Relaxed structures: MnCu4S5

Biaxial strain was applied to MnCu4S5 in the (001) plane. Positive strain is tensile. The atoms and the rest of the lattice relaxed, so that the only stress is the imposed one.

MnCu4S5 (I-4), -2% biaxial strain in the (001) plane, spin-polarized, relaxed in PBEsol (GPAW):
{"group": "I-4", "cell": {"a": 7.954, "c": 5.288}, "sites": [["Cu", "8g", 0.0989, 0.3, 0.5003], ["Mn", "2a", 0, 0, 0], ["S", "2d", 0, 0.5, 0.75], ["S", "8g", 0.0955, 0.8078, 0.2376]]}

MnCu4S5 (I-4), -1% biaxial strain in the (001) plane, spin-polarized, relaxed in PBEsol (GPAW):
{"group": "I-4", "cell": {"a": 8.035, "c": 5.213}, "sites": [["Cu", "8g", 0.0993, 0.3, 0.5008], ["Mn", "2a", 0, 0, 0], ["S", "2d", 0, 0.5, 0.75], ["S", "8g", 0.0952, 0.8079, 0.2375]]}

MnCu4S5 (I-4), +1% biaxial strain in the (001) plane, spin-polarized, relaxed in PBEsol (GPAW):
{"group": "I-4", "cell": {"a": 8.198, "c": 5.066}, "sites": [["Cu", "8g", 0.0997, 0.2999, 0.5019], ["Mn", "2a", 0, 0, 0], ["S", "2d", 0, 0.5, 0.75], ["S", "8g", 0.0948, 0.8078, 0.2372]]}

MnCu4S5 (I-4), +2% biaxial strain in the (001) plane, spin-polarized, relaxed in PBEsol (GPAW):
{"group": "I-4", "cell": {"a": 8.279, "c": 4.994}, "sites": [["Cu", "8g", 0.0998, 0.2998, 0.5027], ["Mn", "2a", 0, 0, 0], ["S", "2d", 0, 0.5, 0.75], ["S", "8g", 0.0946, 0.8077, 0.2369]]}

MnCu4S5 (I-4), +2% biaxial strain in the (001) plane, other dimensions held, spin-polarized, relaxed in PBEsol (GPAW):
{"group": "I-4", "cell": {"a": 8.279, "c": 5.139}, "sites": [["Cu", "8g", 0.0997, 0.3002, 0.5028], ["Mn", "2a", 0, 0, 0], ["S", "2d", 0, 0.5, 0.75], ["S", "8g", 0.0942, 0.8081, 0.2368]]}
